Relaxed structures from a DFT study of these cases:
- RuO4 adsorbed on a full inhibitor layer of isopropanol (bound by iPrOH → C3H7O* + ½ H2; 5.0 per nm²) on bare TiN(100)
- the reaction RuO4 → RuO3* + O* at a full inhibitor layer of isopropanol (bound by iPrOH → C3H7O* + ½ H2; 5.0 per nm²) on bare TiN(100)
- the reaction RuO4 → RuO3* + O* at a full inhibitor layer of isopropanol (bound by iPrOH → C3H7O* + ½ H2; 5.0 per nm²), less one molecule per cell, on bare TiN(100)

They can include metastable forms and reference structures, such as a clean host or a free molecule. Learned potentials proposed many of the starting structures, and made any amorphous part.

A slab (C27H63N80O13RuTi80), relaxed in r2SCAN+rVV10 with the first 80 atoms held:
264
Lattice="13.3585 0 0 0 13.3585 0 0 0 27.5" pbc="T T F"
N 0 0 6
N 6.679 0 6
Ti 4.676 0.668 6
Ti 11.355 0.668 6
N 2.672 1.336 6
N 9.351 1.336 6
Ti 0.668 2.004 6
Ti 7.347 2.004 6
N 5.343 2.672 6
N 12.023 2.672 6
Ti 3.34 3.34 6
Ti 10.019 3.34 6
N 1.336 4.008 6
N 8.015 4.008 6
Ti 6.011 4.676 6
Ti 12.691 4.676 6
N 4.008 5.343 6
N 10.687 5.343 6
Ti 2.004 6.011 6
Ti 8.683 6.011 6
N 0 6.679 6
N 6.679 6.679 6
Ti 4.676 7.347 6
Ti 11.355 7.347 6
N 2.672 8.015 6
N 9.351 8.015 6
Ti 0.668 8.683 6
Ti 7.347 8.683 6
N 5.343 9.351 6
N 12.023 9.351 6
Ti 3.34 10.019 6
Ti 10.019 10.019 6
N 1.336 10.687 6
N 8.015 10.687 6
Ti 6.011 11.355 6
Ti 12.691 11.355 6
N 4.008 12.023 6
N 10.687 12.023 6
Ti 2.004 12.691 6
Ti 8.683 12.691 6
Ti 0 0 8.112
Ti 6.679 0 8.112
N 4.676 0.668 8.112
N 11.355 0.668 8.112
Ti 2.672 1.336 8.112
Ti 9.351 1.336 8.112
N 0.668 2.004 8.112
N 7.347 2.004 8.112
Ti 5.343 2.672 8.112
Ti 12.023 2.672 8.112
N 3.34 3.34 8.112
N 10.019 3.34 8.112
Ti 1.336 4.008 8.112
Ti 8.015 4.008 8.112
N 6.011 4.676 8.112
N 12.691 4.676 8.112
Ti 4.008 5.343 8.112
Ti 10.687 5.343 8.112
N 2.004 6.011 8.112
N 8.683 6.011 8.112
Ti 0 6.679 8.112
Ti 6.679 6.679 8.112
N 4.676 7.347 8.112
N 11.355 7.347 8.112
Ti 2.672 8.015 8.112
Ti 9.351 8.015 8.112
N 0.668 8.683 8.112
N 7.347 8.683 8.112
Ti 5.343 9.351 8.112
Ti 12.023 9.351 8.112
N 3.34 10.019 8.112
N 10.019 10.019 8.112
Ti 1.336 10.687 8.112
Ti 8.015 10.687 8.112
N 6.011 11.355 8.112
N 12.691 11.355 8.112
Ti 4.008 12.023 8.112
Ti 10.687 12.023 8.112
N 2.004 12.691 8.112
N 8.683 12.691 8.112
Ti 4.683 0.707 10.222
Ti 11.358 0.66 10.223
N 2.672 1.33 10.221
Ti 0.671 2.003 10.231
Ti 7.361 2.01 10.226
N 12.025 2.669 10.228
Ti 3.332 3.327 10.225
Ti 10.024 3.337 10.237
N 8.023 4.018 10.237
Ti 6.013 4.661 10.225
Ti 12.692 4.681 10.231
N 4.011 5.347 10.233
Ti 2.006 6.017 10.221
Ti 8.691 6.031 10.215
N 13.356 6.682 10.229
Ti 4.7 7.375 10.215
Ti 11.348 7.363 10.229
Ti 0.652 8.686 10.245
Ti 7.342 8.686 10.246
Ti 3.354 9.978 10.211
N 1.333 10.687 10.243
N 8.021 10.687 10.232
Ti 6.036 11.313 10.209
Ti 12.66 11.356 10.236
N 4.009 12.022 10.245
Ti 1.974 12.701 10.228
Ti 8.715 12.692 10.23
N 6.686 13.353 10.234
N 9.356 1.341 10.256
N 5.348 2.677 10.258
N 1.336 4.007 10.258
N 10.69 5.347 10.261
N 6.68 6.675 10.254
N 2.67 8.008 10.26
N 9.349 8.021 10.255
N 5.348 9.351 10.265
N 12.02 9.354 10.277
Ti 10.013 10.011 10.276
N 10.686 12.017 10.265
N 13.356 13.356 10.266
Ti 6.683 0.025 12.203
Ti 2.689 1.34 12.23
Ti 12.024 2.666 12.239
Ti 8.02 4.015 12.225
Ti 4.002 5.32 12.203
Ti 0.028 6.692 12.231
Ti 1.326 10.669 12.225
Ti 4.01 12.016 12.223
N 4.688 0.66 12.329
N 11.356 0.688 12.337
N 0.681 1.996 12.289
N 7.345 2.012 12.323
N 3.331 3.347 12.321
N 10.02 3.345 12.304
N 6.003 4.657 12.318
N 12.698 4.682 12.287
N 2.016 5.987 12.295
N 8.675 5.998 12.301
N 4.673 7.336 12.28
N 11.386 7.349 12.297
N 0.673 8.685 12.335
N 7.307 8.673 12.264
N 3.318 10.018 12.298
N 10.017 10.004 12.322
N 6.013 11.382 12.3
N 12.722 11.351 12.321
N 2.022 12.681 12.333
N 8.662 12.731 12.279
Ti 9.316 7.94 12.518
Ti 2.7 8.004 12.543
Ti 10.711 12.103 12.525
Ti 0.05 0.011 12.618
Ti 9.331 1.355 12.638
Ti 5.348 2.674 12.598
Ti 1.321 3.991 12.569
Ti 10.722 5.353 12.585
Ti 6.642 6.691 12.584
Ti 12.002 9.345 12.643
Ti 5.333 9.36 12.587
Ti 7.972 10.697 12.64
H 11.656 3.297 14.237
H 0.475 6.032 14.263
O 9.398 8.171 14.258
O 10.626 11.781 14.251
O 0.081 0.11 14.427
H 3.011 0.755 14.378
O 9.199 1.381 14.437
O 5.243 2.58 14.409
O 1.091 3.928 14.38
O 10.721 5.345 14.375
O 6.551 6.715 14.353
O 2.701 7.802 14.358
O 5.191 9.552 14.365
O 8.088 10.611 14.363
H 3.247 11.529 14.409
H 12.81 1.897 14.561
Ru 9.998 9.973 14.606
H 4.945 12.153 14.572
H 8.7 3.74 14.695
O 12.017 9.305 14.652
H 0.828 10.921 14.697
H 7.094 13.025 14.67
H 0.165 7.727 14.78
H 2.714 2.462 14.903
C 12.365 2.817 14.926
H 8.133 5.436 14.909
C 0.636 6.787 15.038
H 1.349 9.248 14.974
C 3.204 1.518 15.147
H 4.52 5.173 15.085
H 2.571 5.919 15.134
C 4.131 11.603 15.055
H 5.207 0.764 15.308
H 7.475 2.044 15.275
C 0.054 3.819 15.342
C 2.129 6.912 15.292
C 4.689 1.725 15.386
C 8.689 4.616 15.357
H 12.897 4.775 15.396
C 0.82 10.085 15.412
H 12.751 11.913 15.407
H 11.028 0.434 15.506
C 8.259 1.312 15.502
H 5.125 7.562 15.487
C 4.633 10.226 15.468
C 10.119 5.042 15.614
C 5.887 6.784 15.595
C 7.659 13.286 15.576
H 8.434 12.528 15.679
C 13.01 12.922 15.667
H 11.732 2.545 15.764
H 3.775 9.63 15.805
C 12.749 9.753 15.805
H 5.984 4.656 15.893
C 5.234 5.444 15.868
H 0.12 6.398 15.91
H 3.824 12.184 15.925
H 2.727 1.117 16.039
H 10.667 4.193 16.039
H 12.231 10.655 16.129
H 9.791 7.102 16.181
H 6.592 10.746 16.196
C 11.743 0.146 16.271
H 8.191 4.311 16.279
O 9.918 10.067 16.326
H 1.387 10.418 16.282
H 1.702 12.566 16.294
H 7.456 8.036 16.395
H 6.971 13.214 16.422
C 10.27 6.207 16.572
C 5.653 10.353 16.589
H 9.574 2.513 16.749
H 1.126 2.552 16.733
C 0.66 3.535 16.706
H 11.329 6.42 16.719
C 6.865 7.169 16.693
C 2.457 7.349 16.716
C 0.763 12.936 16.7
C 8.907 1.658 16.838
C 4.919 2.273 16.787
H 4.705 5.459 16.823
H 3.534 7.442 16.846
H 11.945 0.986 16.938
H 5.963 2.551 16.933
H 1.424 4.28 16.938
H 7.542 6.347 16.916
H 11.278 12.711 16.864
H 4.296 3.151 16.967
H 13.141 7.918 16.986
H 2.001 8.306 16.962
C 12.613 8.861 17.035
H 5.856 9.389 17.042
H 0.915 0.585 17.089
H 9.472 0.812 17.225
H 11.557 8.688 17.223
H 2.089 6.606 17.428
H 5.27 11.017 17.368
H 4.659 1.51 17.525
H 13.247 3.577 17.478
H 9.838 5.952 17.543
H 0.473 12.303 17.543
H 8.13 1.904 17.566
H 6.318 7.404 17.61
H 13.013 9.423 17.885

A slab (C27H63N80O13RuTi80), relaxed in r2SCAN+rVV10 with the first 80 atoms held:
264
Lattice="13.3585 0 0 0 13.3585 0 0 0 27.5" pbc="T T F"
N 0 0 6
N 6.679 0 6
Ti 4.676 0.668 6
Ti 11.355 0.668 6
N 2.672 1.336 6
N 9.351 1.336 6
Ti 0.668 2.004 6
Ti 7.347 2.004 6
N 5.343 2.672 6
N 12.023 2.672 6
Ti 3.34 3.34 6
Ti 10.019 3.34 6
N 1.336 4.008 6
N 8.015 4.008 6
Ti 6.011 4.676 6
Ti 12.691 4.676 6
N 4.008 5.343 6
N 10.687 5.343 6
Ti 2.004 6.011 6
Ti 8.683 6.011 6
N 0 6.679 6
N 6.679 6.679 6
Ti 4.676 7.347 6
Ti 11.355 7.347 6
N 2.672 8.015 6
N 9.351 8.015 6
Ti 0.668 8.683 6
Ti 7.347 8.683 6
N 5.343 9.351 6
N 12.023 9.351 6
Ti 3.34 10.019 6
Ti 10.019 10.019 6
N 1.336 10.687 6
N 8.015 10.687 6
Ti 6.011 11.355 6
Ti 12.691 11.355 6
N 4.008 12.023 6
N 10.687 12.023 6
Ti 2.004 12.691 6
Ti 8.683 12.691 6
Ti 0 0 8.112
Ti 6.679 0 8.112
N 4.676 0.668 8.112
N 11.355 0.668 8.112
Ti 2.672 1.336 8.112
Ti 9.351 1.336 8.112
N 0.668 2.004 8.112
N 7.347 2.004 8.112
Ti 5.343 2.672 8.112
Ti 12.023 2.672 8.112
N 3.34 3.34 8.112
N 10.019 3.34 8.112
Ti 1.336 4.008 8.112
Ti 8.015 4.008 8.112
N 6.011 4.676 8.112
N 12.691 4.676 8.112
Ti 4.008 5.343 8.112
Ti 10.687 5.343 8.112
N 2.004 6.011 8.112
N 8.683 6.011 8.112
Ti 0 6.679 8.112
Ti 6.679 6.679 8.112
N 4.676 7.347 8.112
N 11.355 7.347 8.112
Ti 2.672 8.015 8.112
Ti 9.351 8.015 8.112
N 0.668 8.683 8.112
N 7.347 8.683 8.112
Ti 5.343 9.351 8.112
Ti 12.023 9.351 8.112
N 3.34 10.019 8.112
N 10.019 10.019 8.112
Ti 1.336 10.687 8.112
Ti 8.015 10.687 8.112
N 6.011 11.355 8.112
N 12.691 11.355 8.112
Ti 4.008 12.023 8.112
Ti 10.687 12.023 8.112
N 2.004 12.691 8.112
N 8.683 12.691 8.112
Ti 4.687 0.712 10.222
Ti 11.357 0.66 10.221
N 2.671 1.329 10.231
Ti 0.666 2.004 10.235
Ti 7.358 2.013 10.229
N 12.024 2.667 10.227
Ti 3.334 3.332 10.232
Ti 10.025 3.335 10.238
N 8.022 4.019 10.24
Ti 6.009 4.66 10.231
Ti 12.698 4.673 10.231
N 4.012 5.347 10.238
Ti 2.008 6.005 10.226
Ti 8.685 6.032 10.214
N 13.357 6.679 10.229
Ti 4.7 7.37 10.219
Ti 11.343 7.354 10.222
Ti 0.661 8.686 10.237
Ti 7.341 8.685 10.245
Ti 3.353 9.981 10.211
N 1.334 10.683 10.23
N 8.018 10.69 10.231
Ti 6.036 11.317 10.207
Ti 12.662 11.36 10.228
N 4.009 12.025 10.244
Ti 1.97 12.689 10.225
Ti 8.711 12.7 10.231
N 6.686 13.357 10.236
N 9.354 1.343 10.254
N 5.347 2.679 10.26
N 1.338 4.002 10.261
N 10.69 5.344 10.261
N 6.679 6.675 10.253
N 2.674 8.004 10.26
N 9.349 8.022 10.253
N 5.347 9.351 10.265
N 12.021 9.352 10.274
Ti 10.008 10.015 10.272
N 10.683 12.02 10.259
N 13.355 13.357 10.266
Ti 6.681 0.032 12.205
Ti 2.68 1.333 12.217
Ti 12.027 2.66 12.237
Ti 8.017 4.018 12.225
Ti 4.003 5.316 12.212
Ti 0.026 6.684 12.223
Ti 1.331 10.661 12.226
Ti 4.01 12.025 12.225
N 11.361 0.686 12.328
N 0.68 1.985 12.303
N 7.346 2.016 12.339
N 10.017 3.346 12.302
N 6.005 4.664 12.328
N 12.702 4.675 12.299
N 2.013 5.979 12.311
N 8.672 6 12.3
N 4.675 7.336 12.287
N 11.387 7.345 12.284
N 0.674 8.669 12.31
N 7.309 8.678 12.258
N 3.319 10.017 12.29
N 10.017 10.016 12.316
N 6.014 11.391 12.294
N 12.714 11.351 12.284
N 2.02 12.684 12.33
N 8.659 12.74 12.287
N 4.68 0.672 12.352
N 3.33 3.337 12.352
Ti 9.32 7.941 12.512
Ti 2.702 7.996 12.536
Ti 12.009 9.35 12.542
Ti 10.708 12.111 12.517
Ti 5.355 2.677 12.647
Ti 1.315 3.983 12.616
Ti 10.717 5.352 12.576
Ti 6.646 6.701 12.605
Ti 5.33 9.369 12.576
Ti 7.97 10.699 12.633
Ti 0.042 13.336 12.636
Ti 9.338 1.362 12.665
H 11.507 3.154 14.249
O 9.429 8.184 14.244
H 3.277 11.58 14.313
O 10.624 11.817 14.252
O 1.037 3.902 14.425
O 10.709 5.377 14.359
H 0.463 6.17 14.354
O 6.606 6.792 14.37
O 2.699 7.838 14.353
O 5.197 9.606 14.351
O 8.08 10.597 14.355
H 1.014 11.164 14.351
O 0.071 13.292 14.435
O 9.305 1.405 14.456
O 5.28 2.652 14.466
H 12.8 1.908 14.574
H 1.313 9.386 14.564
O 12.056 9.42 14.551
Ru 10.006 10.001 14.586
H 4.95 12.256 14.554
H 3.707 1.435 14.883
C 12.289 2.795 14.936
H 8.713 3.798 14.88
H 0.165 7.838 14.926
H 8.177 5.501 15.007
C 0.933 10.292 15.02
C 4.133 11.675 14.992
H 7.511 12.802 14.977
H 12.714 4.845 15.06
C 0.646 6.895 15.154
C 13.25 3.924 15.273
H 2.58 6.011 15.25
C 4.42 2.076 15.43
H 4.636 5.459 15.405
C 2.146 7.017 15.356
C 4.636 10.31 15.433
H 7.624 1.88 15.478
H 3.074 3.774 15.541
C 8.746 4.711 15.488
H 5.328 7.798 15.55
C 12.85 10.15 15.5
C 8.515 1.257 15.631
C 10.191 5.14 15.646
H 12.392 11.137 15.551
C 6.083 7.016 15.664
H 2.378 0.317 15.8
H 1.332 1.727 15.772
H 11.702 2.478 15.792
H 3.775 9.724 15.777
H 3.766 12.238 15.849
H 9.019 12.539 15.82
C 0.298 13.199 15.829
C 8.129 13.166 15.801
H 5.761 0.438 15.888
H 1.605 10.511 15.852
H 0.161 6.482 16.036
H 0.619 12.184 16.034
H 10.758 4.302 16.071
H 6.132 4.915 16.148
C 5.417 5.738 16.112
H 11.513 13.16 16.054
C 1.456 0.734 16.198
C 3.653 3.13 16.201
H 9.942 7.233 16.153
H 7.687 8.357 16.229
H 6.596 10.816 16.167
O 9.877 10.047 16.303
C 5.206 1.217 16.4
H 8.289 4.475 16.451
C 10.426 6.342 16.545
C 12.389 0.064 16.649
H 11.496 6.544 16.615
C 7.16 7.487 16.622
C 5.642 10.468 16.564
H 9.712 2.707 16.736
C 0.287 3.962 16.746
C 2.508 7.548 16.736
H 7.582 13.019 16.733
H 4.344 3.722 16.795
H 7.88 6.698 16.817
H 3.588 7.648 16.833
C 9.252 1.732 16.874
H 2.962 2.645 16.889
H 1.096 4.674 16.906
H 2.055 8.522 16.918
H 13.231 8.546 16.936
C 12.768 9.528 16.889
H 12.296 1.091 16.994
H 5.911 1.841 16.955
H 4.531 0.748 17.12
H 0.609 2.996 17.128
H 4.964 5.856 17.099
H 5.813 9.524 17.072
H 10.018 1.013 17.162
H 11.726 9.449 17.189
H 1.555 0.814 17.284
H 12.784 4.285 17.336
H 5.266 11.183 17.3
H 2.155 6.86 17.509
H 12.407 12.778 17.531
H 10.055 6.133 17.552
H 6.701 7.751 17.578
H 13.288 10.181 17.597
H 8.54 1.81 17.7

A slab (C27H63N80O9Ti80), relaxed in r2SCAN+rVV10 with the first 80 atoms held:
259
Lattice="13.3585 0 0 0 13.3585 0 0 0 25" pbc="T T F"
N 0 0 6
N 6.679 0 6
Ti 4.676 0.668 6
Ti 11.355 0.668 6
N 2.672 1.336 6
N 9.351 1.336 6
Ti 0.668 2.004 6
Ti 7.347 2.004 6
N 5.343 2.672 6
N 12.023 2.672 6
Ti 3.34 3.34 6
Ti 10.019 3.34 6
N 1.336 4.008 6
N 8.015 4.008 6
Ti 6.011 4.676 6
Ti 12.691 4.676 6
N 4.008 5.343 6
N 10.687 5.343 6
Ti 2.004 6.011 6
Ti 8.683 6.011 6
N 0 6.679 6
N 6.679 6.679 6
Ti 4.676 7.347 6
Ti 11.355 7.347 6
N 2.672 8.015 6
N 9.351 8.015 6
Ti 0.668 8.683 6
Ti 7.347 8.683 6
N 5.343 9.351 6
N 12.023 9.351 6
Ti 3.34 10.019 6
Ti 10.019 10.019 6
N 1.336 10.687 6
N 8.015 10.687 6
Ti 6.011 11.355 6
Ti 12.691 11.355 6
N 4.008 12.023 6
N 10.687 12.023 6
Ti 2.004 12.691 6
Ti 8.683 12.691 6
Ti 0 0 8.112
Ti 6.679 0 8.112
N 4.676 0.668 8.112
N 11.355 0.668 8.112
Ti 2.672 1.336 8.112
Ti 9.351 1.336 8.112
N 0.668 2.004 8.112
N 7.347 2.004 8.112
Ti 5.343 2.672 8.112
Ti 12.023 2.672 8.112
N 3.34 3.34 8.112
N 10.019 3.34 8.112
Ti 1.336 4.008 8.112
Ti 8.015 4.008 8.112
N 6.011 4.676 8.112
N 12.691 4.676 8.112
Ti 4.008 5.343 8.112
Ti 10.687 5.343 8.112
N 2.004 6.011 8.112
N 8.683 6.011 8.112
Ti 0 6.679 8.112
Ti 6.679 6.679 8.112
N 4.676 7.347 8.112
N 11.355 7.347 8.112
Ti 2.672 8.015 8.112
Ti 9.351 8.015 8.112
N 0.668 8.683 8.112
N 7.347 8.683 8.112
Ti 5.343 9.351 8.112
Ti 12.023 9.351 8.112
N 3.34 10.019 8.112
N 10.019 10.019 8.112
Ti 1.336 10.687 8.112
Ti 8.015 10.687 8.112
N 6.011 11.355 8.112
N 12.691 11.355 8.112
Ti 4.008 12.023 8.112
Ti 10.687 12.023 8.112
N 2.004 12.691 8.112
N 8.683 12.691 8.112
Ti 4.691 0.709 10.204
Ti 11.371 0.66 10.232
N 2.674 1.337 10.226
Ti 0.673 2.009 10.225
Ti 7.351 2.02 10.228
N 12.026 2.675 10.236
Ti 3.34 3.346 10.226
Ti 10.015 3.338 10.233
N 8.018 4.015 10.23
Ti 6.012 4.676 10.242
Ti 12.696 4.685 10.229
N 4.011 5.352 10.237
Ti 2.01 6.021 10.239
Ti 8.686 6.014 10.242
N 0.002 6.68 10.235
Ti 11.354 7.338 10.237
Ti 4.684 7.368 10.245
N 9.344 8.017 10.233
Ti 0.648 8.684 10.239
Ti 7.312 8.659 10.229
Ti 3.352 9.967 10.211
Ti 10.045 10.007 10.237
N 1.339 10.682 10.232
N 8.024 10.686 10.234
Ti 6.007 11.324 10.207
Ti 12.681 11.36 10.235
N 3.999 12.023 10.235
N 10.684 12.023 10.23
Ti 1.966 12.698 10.211
Ti 8.702 12.731 10.222
N 6.682 13.357 10.223
N 13.356 0.001 10.266
N 9.358 1.344 10.265
N 5.348 2.681 10.264
N 1.34 4.01 10.267
N 10.687 5.342 10.268
N 6.676 6.674 10.275
N 2.666 8.01 10.274
N 5.342 9.349 10.272
N 12.022 9.351 10.27
Ti 6.686 0.015 12.193
Ti 2.679 1.339 12.208
Ti 12.031 2.663 12.215
Ti 8.013 4.019 12.236
Ti 4.017 5.32 12.237
Ti 13.353 6.685 12.244
Ti 9.362 8 12.232
Ti 1.327 10.687 12.213
Ti 7.993 10.701 12.215
Ti 4.018 12.021 12.195
Ti 10.691 12.039 12.232
N 4.671 0.652 12.315
N 11.372 0.67 12.329
N 0.673 1.993 12.326
N 7.351 2.001 12.318
N 3.359 3.329 12.321
N 10.029 3.332 12.319
N 6.012 4.664 12.322
N 12.695 4.669 12.313
N 2.006 6.003 12.304
N 8.673 6.018 12.336
N 11.35 7.336 12.332
N 4.661 7.355 12.323
N 0.646 8.698 12.323
N 7.356 8.69 12.325
N 3.326 10.03 12.331
N 10.003 10.031 12.337
N 6.012 11.39 12.301
N 12.694 11.356 12.334
N 2.022 12.69 12.309
N 8.673 12.692 12.34
Ti 9.353 1.335 12.577
Ti 5.349 2.64 12.584
Ti 1.344 4.004 12.565
Ti 10.702 5.323 12.583
Ti 6.662 6.696 12.601
Ti 2.659 8.016 12.609
Ti 5.338 9.38 12.556
Ti 11.992 9.365 12.591
Ti 0.035 13.351 12.594
O 9.355 1.304 14.414
O 5.415 2.502 14.414
H 8.342 3.537 14.429
O 1.385 3.993 14.361
O 10.653 5.205 14.403
H 3.734 5.736 14.435
O 6.478 6.655 14.42
O 2.48 7.932 14.411
H 9.096 8.381 14.406
O 11.814 9.337 14.423
O 5.459 9.56 14.373
O 0.146 13.216 14.425
H 0.57 5.998 14.494
H 8.154 10.314 14.455
H 10.001 12.006 14.506
H 2.057 11 14.604
H 13.137 7.631 14.729
H 5.573 13.174 14.656
H 5.05 4.553 14.834
H 7.025 11.654 14.848
H 8.114 5.251 14.981
H 10.336 7.216 14.993
H 11.341 13.108 14.962
H 1.95 1.459 15.065
H 2.539 12.626 15.119
H 7.098 1.732 15.242
C 8.566 4.285 15.203
C 4.515 5.443 15.156
C 0.43 6.862 15.151
C 9.826 8.156 15.199
C 7.435 10.707 15.188
H 12.982 2.167 15.296
H 3.297 2.599 15.339
H 10.509 3.411 15.346
H 10.247 10.234 15.344
H 13.121 11.405 15.277
C 10.386 12.686 15.277
C 10.065 4.412 15.411
C 5.471 6.599 15.416
H 4.905 7.536 15.362
C 10.806 9.299 15.409
C 1.884 11.784 15.351
C 0.434 12.264 15.431
C 9.382 0.438 15.516
C 6.024 1.793 15.467
C 1.778 7.459 15.535
C 6.336 9.686 15.454
C 5.456 0.386 15.582
C 1.334 3.426 15.637
H 6.828 8.718 15.602
H 8.38 13.355 15.633
C 2.32 2.275 15.697
H 12.601 3.852 15.737
H 4.387 0.428 15.805
C 13.263 3.011 15.935
H 13.279 6.467 16.035
H 2.389 6.67 15.995
H 8.097 3.884 16.102
H 3.957 5.178 16.058
H 9.199 8.023 16.086
H 0.941 9.344 16.131
H 8.025 10.887 16.091
H 10.543 12.087 16.176
H 2.195 11.356 16.305
H 1.64 4.205 16.355
H 5.956 13.2 16.386
C 1.611 8.586 16.54
H 5.003 10.985 16.544
H 10.715 1.635 16.727
H 2.422 1.89 16.715
H 6.145 3.562 16.712
C 5.535 10.044 16.699
C 9.712 1.206 16.789
C 5.833 2.524 16.79
C 10.358 5.006 16.785
C 6.113 6.471 16.794
H 2.575 9.045 16.758
C 11.436 9.221 16.793
C 0.168 12.863 16.808
H 8.999 2.015 16.946
H 11.414 5.259 16.883
H 6.643 5.524 16.893
H 9.771 5.91 16.949
H 11.952 8.269 16.931
H 4.799 9.266 16.901
H 12.159 10.027 16.931
H 12.535 13.309 16.861
H 0.903 0.276 17.037
H 13.147 2.703 16.978
H 6.83 7.273 16.973
H 4.785 2.509 17.092
H 1.179 8.208 17.47
H 6.423 2.041 17.573
H 10.103 4.285 17.566
H 5.346 6.52 17.57
H 10.666 9.311 17.563
H 6.183 10.143 17.574
H 0.242 12.083 17.57
H 9.673 0.539 17.654
